Relaxed structures from a DFT study of a vacancy of O next to a vacancy of O in HfO2 (P21/c); on the O site with 4 Hf at 2.14 to 2.25 Å

They can include metastable forms, forms that only their symmetry keeps from distorting, and reference structures, such as a clean host or a free molecule. Many lattices were held, and may come from another functional. Learned potentials proposed many of the starting structures, and made any amorphous part.

A supercell with the defect (48 Hf and 94 O atoms, charge -2), relaxed in r2SCAN:
142
Lattice="-4.2489 10.3633 -5.2169 4.2489 10.3633 5.2169 11.0918 -5.1816 -5.2374" pbc="T T T"
Hf 7.641 5.343 -9.094
O 6.151 6.511 -7.983
O 6.658 3.845 -7.77
O 6.658 9.026 -7.728
O 8.493 0.874 -7.042
O 3.366 6.065 -7.021
O 8.47 6.054 -7.041
O 8.477 11.22 -7.045
Hf 5.09 4.966 -6.778
Hf 5.093 10.149 -6.754
Hf 7.298 2.373 -6.344
Hf 7.321 7.536 -6.349
Hf 2.185 7.556 -6.306
O -1.16 8.626 -6.052
O 9.009 -1.723 -6.038
O 3.896 3.481 -6.008
O 9.02 3.457 -6.049
O 9.031 8.647 -6.044
O 3.905 8.65 -6.03
O 10.847 1.241 -5.353
O 5.733 1.265 -5.351
O 5.736 6.443 -5.355
O 10.851 6.442 -5.355
O 5.718 11.627 -5.351
O 10.864 11.652 -5.354
O 0.627 6.426 -5.331
O 0.625 11.613 -5.335
O 6.223 3.928 -5.133
O 1.132 9.105 -5.105
O 6.222 9.115 -5.117
O 8.039 12.081 -4.453
O 8.051 1.722 -4.441
O 2.94 6.897 -4.414
O 8.048 6.903 -4.429
O -2.224 12.109 -4.378
O 2.942 12.077 -4.423
Hf 9.773 2.811 -4.154
Hf 9.776 7.982 -4.153
Hf 9.784 13.27 -4.183
Hf 9.761 -2.41 -4.145
Hf 4.651 2.807 -4.144
Hf -0.457 8.002 -4.131
Hf 4.66 7.993 -4.144
Hf -0.498 13.166 -4.138
Hf 4.657 13.17 -4.144
Hf 6.884 0.219 -3.716
Hf 11.975 0.2 -3.723
Hf 1.75 5.391 -3.689
Hf 6.867 5.402 -3.717
Hf 12.029 5.384 -3.683
Hf 1.755 10.58 -3.698
Hf 6.883 10.596 -3.723
Hf 11.98 10.606 -3.718
Hf 6.853 15.763 -3.692
O 8.596 -0.861 -3.428
O 3.468 4.299 -3.408
O 8.581 4.304 -3.432
O -1.643 9.48 -3.444
O 3.478 9.491 -3.414
O 8.591 9.489 -3.435
O 8.485 14.616 -3.356
O 3.468 14.668 -3.422
O 5.327 1.337 -2.742
O 10.421 1.335 -2.745
O 0.19 6.521 -2.72
O 5.303 6.516 -2.739
O 10.412 6.51 -2.738
O 0.193 11.696 -2.729
O 5.303 11.696 -2.729
O 10.427 11.697 -2.735
O 5.286 16.881 -2.722
O 5.806 -1.337 -2.516
O 0.665 3.847 -2.502
O 5.789 3.849 -2.508
O 10.899 3.849 -2.509
O 0.681 9.035 -2.5
O 5.789 9.028 -2.499
O 10.902 9.023 -2.518
O 0.671 14.21 -2.493
O 5.765 14.208 -2.496
O 2.607 0.928 -1.882
O 7.623 0.877 -1.815
O 2.501 6.056 -1.803
O 7.614 6.054 -1.824
O 12.735 6.066 -1.795
O 2.511 11.241 -1.806
O 7.624 11.246 -1.829
O 2.495 16.406 -1.809
Hf -0.937 10.161 -1.556
Hf 4.239 -0.219 -1.546
Hf -0.888 4.939 -1.52
Hf 4.209 4.949 -1.514
Hf 9.337 4.964 -1.54
Hf 4.225 10.142 -1.521
Hf 9.342 10.154 -1.549
Hf -0.883 15.345 -1.515
Hf 4.208 15.326 -1.522
Hf 1.307 2.274 -1.054
Hf 6.435 2.375 -1.094
Hf 11.589 2.379 -1.099
Hf 11.549 7.543 -1.107
Hf 1.316 7.562 -1.085
Hf 6.432 7.552 -1.094
Hf 1.318 12.734 -1.084
Hf 6.441 12.738 -1.094
Hf 1.331 17.955 -1.093
O 13.315 3.437 -0.859
O 3.053 3.463 -0.785
O 8.15 3.469 -0.815
O 3.043 8.642 -0.809
O 8.152 8.647 -0.824
O 3.04 13.823 -0.796
O 4.87 6.43 -0.121
O 9.961 6.439 -0.133
O 4.869 11.616 -0.104
O 0.229 3.894 0.116
O 5.373 3.918 0.113
O 10.467 3.931 0.097
O 0.24 9.103 0.117
O 5.356 9.102 0.116
O 10.465 9.119 0.093
O 0.245 14.304 0.115
O 5.358 14.28 0.114
O 2.061 6.897 0.805
O 7.187 6.894 0.792
O 12.252 6.919 0.814
O 2.071 12.089 0.812
O 7.195 12.065 0.771
O 2.083 17.269 0.801
Hf 3.771 8.008 1.11
Hf 8.907 7.989 1.067
Hf 3.793 13.172 1.106
Hf 5.998 5.396 1.517
Hf 6.002 10.579 1.54
O 2.615 4.325 1.807
O 2.622 9.491 1.803
O 7.725 9.48 1.783
O 2.6 14.671 1.805
O 4.433 6.519 2.49
O 4.434 11.699 2.532
O 4.94 9.033 2.744
Hf 3.45 10.201 3.856
